Relaxed surfaces of MgCaCl4 (P2/m)

Miller indices refer to the conventional cell with roughly a = 5.8 Å, b = 3.9 Å, c = 6.3 Å, beta = 90.7°. A slab's termination, or an adsorbate's site, needn't be the most stable one. Unless it was free, the lattice is the bulk crystal's, which may come from another functional.

A (101) slab (4 Ca, 16 Cl and 4 Mg atoms), relaxed in r2SCAN+rVV10:
24
Lattice="3.88 0 0 0 8.6852 0 0 0 31.6325" pbc="T T F"
Cl 0 0.003 7.461
Cl 1.94 3.052 8.916
Ca 1.94 0.238 9.168
Mg 0 4.539 9.559
Cl 1.94 6.14 9.557
Cl 0 0.463 11.126
Cl 0 4.073 11.917
Cl 1.94 7.049 13.294
Mg 0 0.007 13.534
Ca 1.94 4.347 13.785
Cl 1.94 1.61 13.936
Cl 0 4.597 15.606
Cl 0 8.223 16.026
Cl 1.94 2.525 17.696
Ca 1.94 8.473 17.848
Mg 0 4.128 18.099
Cl 1.94 5.771 18.338
Cl 0 0.062 19.716
Cl 0 3.671 20.506
Cl 1.94 6.68 22.075
Mg 0 8.281 22.074
Ca 1.94 3.897 22.464
Cl 1.94 1.083 22.716
Cl 0 4.132 24.171

A (10-1) slab (4 Ca, 16 Cl and 4 Mg atoms), relaxed in r2SCAN+rVV10:
24
Lattice="3.88 0 0 0 8.6209 0 0 0 31.288" pbc="T T F"
Cl 1.94 4.807 7.42
Cl 0 1.98 8.569
Mg 0 4.561 8.875
Ca 1.94 0.303 9.333
Cl 0 7.088 9.398
Cl 1.94 4.256 10.658
Cl 1.94 0.683 11.962
Cl 0 6.584 13.139
Ca 1.94 4.711 13.333
Mg 0 0.418 13.619
Cl 0 2.908 13.835
Cl 1.94 0.188 15.203
Cl 1.94 5.17 16.085
Cl 0 2.45 17.453
Mg 0 4.94 17.669
Ca 1.94 0.647 17.955
Cl 0 7.395 18.149
Cl 1.94 4.675 19.326
Cl 1.94 1.102 20.63
Cl 0 6.891 21.89
Ca 1.94 5.055 21.955
Mg 0 0.797 22.413
Cl 0 3.378 22.719
Cl 1.94 0.551 23.868

A (100) slab (3 Ca, 12 Cl and 3 Mg atoms), relaxed in r2SCAN+rVV10 with the first 9 atoms held:
18
Lattice="3.88 0 0 0 6.2645 0 0 0 32.7738" pbc="T T F"
Cl 0 2.056 13.326
Cl 1.94 5.34 13.479
Mg 0 0.044 14.805
Cl 1.94 1.013 16.132
Cl 0 4.298 16.285
Ca 1.94 3.199 17.79
Cl 0 2.1 19.295
Cl 1.94 5.385 19.448
Mg 0 0.089 20.775
Cl 1.94 5.607 7.404
Mg 0 6.143 8.78
Cl 1.94 1.079 10.066
Cl 0 4.249 10.309
Ca 1.94 3.146 11.822
Cl 1.94 1.078 22.095
Cl 0 4.433 22.324
Ca 1.94 3.187 23.783
Cl 0 2.486 25.362

A (001) slab (2 Ca, 8 Cl and 2 Mg atoms), relaxed in r2SCAN+rVV10 with the first 4 atoms held:
12
Lattice="3.88 0 0 0 5.9692 0 0 0 26.4851" pbc="T T F"
Ca 1.94 2.961 11.601
Cl 0 4.458 12.711
Cl 1.94 1.287 13.774
Mg 0 5.923 14.733
Cl 1.94 0.996 7.349
Mg 0 0.077 8.515
Cl 1.94 4.482 9.341
Cl 0 1.407 10.552
Cl 1.94 4.542 15.633
Cl 0 1.275 16.828
Ca 1.94 2.943 17.803
Cl 0 4.007 19.177
